Relaxed crystal structures

Pd5Au2Sn (I4/mmm), relaxed in r2SCAN:
{"group": "I4/mmm", "cell": {"a": 4.124, "c": 15.127}, "sites": [["Pd", "2a", 0, 0, 0], ["Pd", "8g", 0, 0.5, 0.1221], ["Au", "4e", 0, 0, 0.2487], ["Sn", "2b", 0, 0, 0.5]]}

ZrTi2Al5 (I4/mmm), relaxed in r2SCAN:
{"group": "I4/mmm", "cell": {"a": 4.001, "c": 16.607}, "sites": [["Zr", "2a", 0, 0, 0], ["Ti", "4e", 0, 0, 0.2429], ["Al", "2b", 0, 0, 0.5], ["Al", "8g", 0, 0.5, 0.13]]}

NiAl (Pm-3m), relaxed in revTPSS:
{"group": "Pm-3m", "cell": {"a": 2.861}, "sites": [["Ni", "1a", 0, 0, 0], ["Al", "1b", 0.5, 0.5, 0.5]]}
